Relaxed structures: amorphous Co58Ga17Nb15Cr10

A learned potential made each cell by melting and quenching, and DFT then relaxed it at 0 K.

A cell of the glass, with its volume free (58 Co, 10 Cr, 17 Ga and 15 Nb atoms), relaxed in r2SCAN:
100
Lattice="10.8387 0 0 0 10.8387 0 0 0 10.8387" pbc="T T T"
Nb 7.648 4.987 0.142
Co 7.263 1.751 0.155
Ga 3.023 6.686 0.322
Co 5.232 8.743 0.308
Cr 0.18 0.431 0.366
Nb 9.752 2.692 0.7
Co 9.329 6.863 0.737
Co 1.825 8.991 0.73
Co 3.066 4.025 0.843
Co 1.042 5.083 0.834
Co 8.674 0.031 0.964
Ga 4.119 1.769 1.103
Co 5.413 6.597 1.195
Co 7.738 8.535 1.17
Ga 5.611 3.995 1.519
Cr 10.281 9.102 1.59
Co 3.782 10.186 1.603
Cr 6.224 10.768 1.566
Cr 1.472 2.283 2.121
Ga 9.935 5.07 2.273
Co 1.557 10.555 2.262
Co 7.341 6.233 2.443
Co 3.652 8.043 2.361
Nb 1.093 7.197 2.494
Co 10.307 0.706 2.62
Co 3.528 5.624 2.583
Ga 8.2 1.756 2.702
Co 7.815 4.007 2.685
Cr 6.069 8.52 2.696
Co 3.758 3.274 3.006
Co 1.393 4.563 3.293
Co 3.358 0.9 3.389
Ga 5.783 1.721 3.356
Nb 8.208 10.05 3.394
Cr 9.199 7.472 3.452
Co 0.002 9.361 3.807
Co 10.351 2.944 3.874
Co 5.761 4.361 3.891
Co 5.325 6.652 3.932
Co 2.437 9.521 4.193
Cr 1.06 0.649 4.361
Nb 4.963 10 4.438
Ga 3.17 7.265 4.586
Co 2.168 2.637 4.688
Co 9.828 5.265 4.706
Co 9.478 0.915 4.921
Co 3.371 4.809 4.885
Ga 8.042 3.351 5.008
Co 7.483 5.735 4.952
Ga 7.14 8.176 5.034
Nb 4.656 2.617 5.545
Nb 0.696 7.471 5.503
Ga 7.055 0.791 5.717
Ga 9.529 9.441 5.69
Co 3.071 0.58 5.789
Nb 0.859 4.356 5.939
Co 9.073 7.089 6.213
Co 5.137 7.711 6.173
Ga 5.431 5.268 6.278
Co 0.679 1.551 6.435
Co 3.322 8.954 6.436
Co 1.061 9.943 6.359
Co 2.797 6.097 6.747
Co 5.291 10.482 6.85
Nb 9.125 2.02 7.132
Co 6.68 3.186 7.241
Ga 2.513 2.711 7.343
Nb 8.825 4.878 7.254
Co 6.945 7.028 7.351
Nb 7.711 9.391 7.727
Co 10.086 10.663 7.716
Co 4.736 1.677 7.828
Co 0.263 6.053 7.763
Co 10.3 8.351 7.792
Co 4.345 4.097 7.997
Ga 1.88 7.954 8.018
Co 0.116 3.524 8.078
Nb 2.9 10.769 8.195
Co 6.916 0.996 8.349
Nb 4.487 6.786 8.63
Co 5.278 9.075 8.584
Co 6.612 5.124 8.674
Ga 0.573 1.391 8.935
Co 8.917 6.793 8.864
Nb 2.11 4.967 9.066
Co 8.319 3.171 9.242
Co 0.808 9.769 9.377
Co 8.931 0.755 9.532
Cr 5.809 2.963 9.631
Co 3.332 2.476 9.676
Ga 10.156 4.862 9.858
Cr 6.876 7.448 9.894
Co 3.292 8.934 9.857
Cr 4.993 0.343 10.043
Ga 9.284 9.089 10.019
Nb 0.485 7.322 10.246
Co 7.092 10.037 10.151
Co 4.72 4.989 10.311
Co 1.197 2.964 10.582
Co 2.48 0.454 10.671

A cell of the glass, with its volume free (58 Co, 10 Cr, 17 Ga and 15 Nb atoms), relaxed in r2SCAN:
100
Lattice="10.8505 0 0 0 10.8505 0 0 0 10.8505" pbc="T T T"
Co 7.374 2.55 0.219
Co 1.141 0.075 0.26
Ga 1.098 2.447 0.4
Co 3.498 3.444 0.523
Ga 10.51 8.603 0.486
Co 3.369 6.331 0.829
Co 6.541 8.913 0.892
Co 5.279 1.915 1.206
Cr 2.364 8.824 1.177
Co 8.162 4.596 1.406
Nb 5.552 4.74 1.382
Co 1.04 6.639 1.396
Ga 4.612 10.417 1.535
Co 9.323 2.371 1.552
Nb 7.4 0.355 1.732
Co 10.794 4.282 1.707
Co 9.785 10.557 1.879
Cr 2.9 1.622 2.144
Cr 9.486 6.404 2.207
Cr 4.674 7.914 2.177
Co 6.919 6.754 2.256
Nb 2.374 4.661 2.518
Co 7.05 2.795 2.635
Cr 1.262 10.421 2.6
Co 0.165 8.331 2.82
Cr 0.275 1.671 2.921
Nb 8.471 8.69 2.913
Co 2.426 7.337 3.15
Co 5.287 0.948 3.502
Ga 4.601 3.229 3.497
Co 6.117 9.476 3.522
Co 3.454 10.007 3.547
Co 4.405 5.882 3.618
Co 8.767 1.516 3.664
Cr 9.392 3.917 3.748
Co 0.426 5.837 3.665
Cr 6.675 4.794 4.121
Co 1.083 3.375 4.193
Co 10.243 10.356 4.327
Co 6.321 7.222 4.434
Co 8.657 6.226 4.506
Ga 4.202 8.192 4.749
Nb 2.386 0.979 4.81
Co 6.581 2.36 4.845
Ga 1.519 9.155 4.85
Co 10.434 7.67 4.893
Ga 7.81 10.727 4.978
Ga 3.105 4.345 5.289
Co 2.28 6.679 5.373
Co 8.009 8.434 5.49
Nb 10.313 1.814 5.643
Nb 5.188 10.72 5.806
Co 4.365 2.284 5.91
Nb 0.132 4.929 5.982
Co 8.175 4.124 6.088
Co 4.651 6.276 6.19
Co 7.116 6.257 6.408
Co 3.188 9.402 6.544
Co 7.749 1.755 6.596
Co 1.729 2.717 6.586
Ga 9.825 9.477 6.655
Co 0.955 10.806 6.706
Co 9.466 6.828 6.806
Co 5.73 8.374 6.849
Nb 5.536 4.141 7.178
Nb 1.025 7.745 7.323
Cr 3.123 0.837 7.454
Co 9.762 3.276 7.595
Co 7.096 10.489 7.578
Nb 2.545 5.364 7.703
Co 5.491 1.497 7.937
Ga 7.922 8.16 8.02
Ga 9.347 0.824 8.071
Co 8.394 5.4 8.298
Ga 3.78 7.7 8.358
Co 4.64 10.095 8.405
Co 3.365 2.992 8.537
Co 10.787 5.633 8.496
Co 6.017 6.466 8.476
Ga 7.553 2.89 8.612
Co 0.965 3.599 8.594
Cr 1.023 1.33 8.768
Ga 2.113 9.754 9.006
Co 9.955 7.704 9.092
Co 10.531 9.905 9.123
Co 6.158 8.685 9.371
Ga 4.369 5.04 9.679
Co 1.645 7.372 9.822
Co 5.373 2.785 9.891
Ga 6.323 0.281 10.009
Co 6.852 4.743 10
Nb 3.459 0.966 10.204
Nb 9.594 3.807 10.193
Co 8.354 9.562 10.333
Nb 1.663 4.905 10.448
Co 4.153 8.895 10.533
Ga 9.605 0.871 10.62
Nb 7.954 6.898 10.727
Co 10.238 6.082 10.782
Co 5.502 6.904 10.834

A cell of the glass, with its volume free (58 Co, 10 Cr, 17 Ga and 15 Nb atoms), relaxed in r2SCAN:
100
Lattice="10.8427 0 0 0 10.8427 0 0 0 10.8427" pbc="T T T"
Co 10.442 8.395 0.018
Cr 6.756 0.803 0.15
Nb 4.545 4.382 0.142
Co 1.751 7.234 0.228
Nb 3.88 1.247 0.419
Ga 9.771 1.581 0.483
Ga 2.003 9.7 0.594
Co 2.464 3.192 0.747
Ga 10.184 5.889 0.742
Co 1.274 1.095 0.942
Co 3.958 7.084 0.868
Co 6.478 3.05 1.006
Co 4.815 9.703 0.997
Co 7.436 5.653 1.143
Co 8.675 3.73 1.295
Co 10.128 10.188 1.308
Co 6.404 7.815 1.452
Co 0.358 3.622 1.623
Cr 7.547 9.97 1.718
Nb 2.362 5.375 2.04
Cr 8.955 7.762 1.98
Co 5.756 1.032 2.32
Co 5.561 5.189 2.264
Co 8.275 1.428 2.507
Co 4.247 2.898 2.458
Ga 0.571 8.105 2.452
Co 2.872 8.638 2.63
Co 10.569 1.568 2.844
Co 1.233 10.551 2.83
Co 2.027 2.219 2.888
Co 10.768 5.766 3.135
Ga 5.461 9.629 3.307
Nb 4.67 7.088 3.384
Ga 8.241 5.863 3.509
Nb 6.814 3.342 3.565
Ga 9.654 3.605 3.684
Nb 9.586 10.045 3.677
Cr 3.359 0.245 3.752
Co 7.389 8.215 3.801
Co 7.201 0.236 4.146
Co 1.24 4.066 4.178
Ga 3.903 4.583 4.18
Co 9.931 7.689 4.442
Co 4.979 1.922 4.468
Nb 1.858 6.807 4.614
Co 6.278 5.746 4.802
Co 3.653 8.846 4.944
Co 1.234 9.363 4.879
Cr 0.834 0.998 5.029
Co 2.843 2.505 5.12
Nb 9.059 1.636 5.464
Co 5.352 10.627 5.583
Co 8.099 4.242 5.657
Ga 10.348 5.61 5.786
Cr 5.775 8.048 5.783
Co 6.731 1.806 5.851
Co 8.18 6.979 5.857
Co 5.41 3.838 5.98
Ga 7.815 9.45 5.956
Co 0.061 3.265 6.064
Co 9.991 10.296 6.139
Co 3.056 0.04 6.229
Cr 4.213 6.28 6.17
Co 0.068 7.929 6.589
Ga 3.08 4.159 6.88
Co 1.654 6.094 6.983
Nb 2.627 8.443 7.108
Co 6.674 5.77 7.221
Ga 1.76 1.852 7.327
Co 0.961 10.315 7.407
Nb 4.549 1.793 7.479
Cr 4.858 9.748 7.637
Cr 7.046 3.091 7.658
Co 9.258 3.994 7.702
Co 9.048 6.322 7.927
Nb 7.261 0.386 8.019
Co 7.154 8.016 7.997
Co 4.856 7.442 8.065
Ga 0.832 4.21 8.224
Nb 9.984 1.433 8.279
Nb 9.511 9.007 8.333
Co 5.068 4.606 8.371
Co 2.611 0.192 8.971
Nb 3.015 6.098 9.066
Co 1.205 8.609 9.119
Co 3.141 3.156 9.208
Co 0.075 6.566 9.201
Co 5.081 0.092 9.478
Co 5.671 2.518 9.618
Nb 7.45 4.684 9.667
Co 1.15 2.167 9.802
Co 8.114 2.32 9.759
Ga 3.726 8.789 9.77
Co 0.337 10.672 9.857
Ga 10.038 3.796 10.06
Ga 5.763 6.737 10.144
Ga 6.649 9.258 10.067
Cr 8.349 7.355 10.196
Co 8.801 10.563 10.154
Co 1.377 4.856 10.49

A cell of the glass, with its volume free (58 Co, 10 Cr, 17 Ga and 15 Nb atoms), relaxed in r2SCAN:
100
Lattice="10.8342 0 0 0 10.8342 0 0 0 10.8342" pbc="T T T"
Co 5.282 2.929 0.447
Co 3.402 9.156 0.523
Co 1.209 1.838 0.65
Ga 2.93 6.375 0.619
Nb 0.883 8.114 0.593
Ga 7.406 4.161 0.794
Co 5.094 5.187 1.01
Ga 7.399 8.518 1.042
Co 3.389 0.618 1.128
Co 9.282 5.64 1.279
Nb 9.803 1.399 1.416
Co 7.221 1.757 1.465
Co 3.075 3.406 1.521
Co 9.793 9.537 1.596
Cr 5.047 7.682 1.66
Co 5.691 10.192 1.698
Ga 0.436 3.829 1.82
Ga 1.304 10.404 1.969
Co 0.769 6.214 2.264
Co 7.913 10.567 2.419
Co 8.822 3.52 2.577
Co 9.142 7.539 2.568
Nb 4.933 1.676 2.706
Co 2.554 7.763 2.673
Nb 6.958 6.053 2.803
Co 6.334 3.678 3.041
Nb 3.748 5.484 3.016
Cr 2.074 1.714 3.127
Nb 3.813 9.871 3.196
Co 10.41 0.287 3.513
Cr 6.665 8.634 3.558
Co 1.614 4.182 3.836
Nb 0.236 8.458 3.823
Nb 9.901 5.371 3.933
Cr 8.051 1.595 3.966
Co 6.159 0.049 4.192
Co 3.893 3.306 4.173
Co 4.847 7.233 4.215
Co 8.812 9.703 4.342
Ga 10.517 2.55 4.364
Co 1.335 6.344 4.657
Co 8.01 3.851 4.917
Co 8.594 7.383 4.854
Ga 2.796 8.159 5.031
Co 3.767 0.902 5.07
Cr 5.97 2.349 5.145
Nb 1.324 0.036 5.238
Nb 5.795 5.125 5.361
Cr 4.975 9.294 5.493
Co 2.044 2.577 5.586
Ga 3.115 5.019 5.644
Co 9.583 0.603 5.865
Co 6.561 7.549 5.964
Co 0.457 4.344 6.063
Co 10.416 6.646 6.238
Ga 7.31 9.953 6.276
Co 4.237 2.938 6.604
Ga 8.281 5.71 6.568
Co 1.191 8.409 6.631
Ga 9.715 9.033 6.598
Co 5.188 0.492 6.852
Co 7.411 1.564 6.872
Co 4.207 7.091 6.863
Co 3.141 9.805 6.904
Co 0.397 1.893 7.103
Co 1.795 6.221 7.113
Ga 9.201 3.162 7.247
Co 6.802 3.795 7.392
Co 2.815 1.183 7.494
Co 0.637 10.392 7.79
Ga 2.125 3.611 7.929
Cr 4.412 4.89 7.888
Co 5.335 8.825 7.875
Co 6.432 6.261 7.986
Co 9.084 0.331 8.153
Co 0.001 4.71 8.385
Co 5.301 2.243 8.61
Nb 10.785 7.373 8.666
Ga 6.701 10.749 8.702
Nb 7.772 8.193 8.76
Nb 2.805 8.353 8.953
Co 4.091 10.654 8.985
Nb 8.57 5.295 9.304
Co 2.13 5.925 9.289
Ga 10.687 1.691 9.456
Co 6.088 4.451 9.582
Nb 7.744 2.249 9.678
Cr 4.781 6.738 9.677
Ga 10.032 9.796 9.913
Ga 3.24 1.947 9.978
Co 3.729 4.316 10.058
Cr 1.688 10.619 10.105
Co 5.584 9.051 10.245
Co 1.446 3.766 10.289
Cr 5.549 0.694 10.726
Co 0.234 5.706 10.671
Co 9.287 7.615 10.733
Co 9.76 3.556 10.751
Co 6.939 6.509 10.76
Co 7.955 10.676 10.804
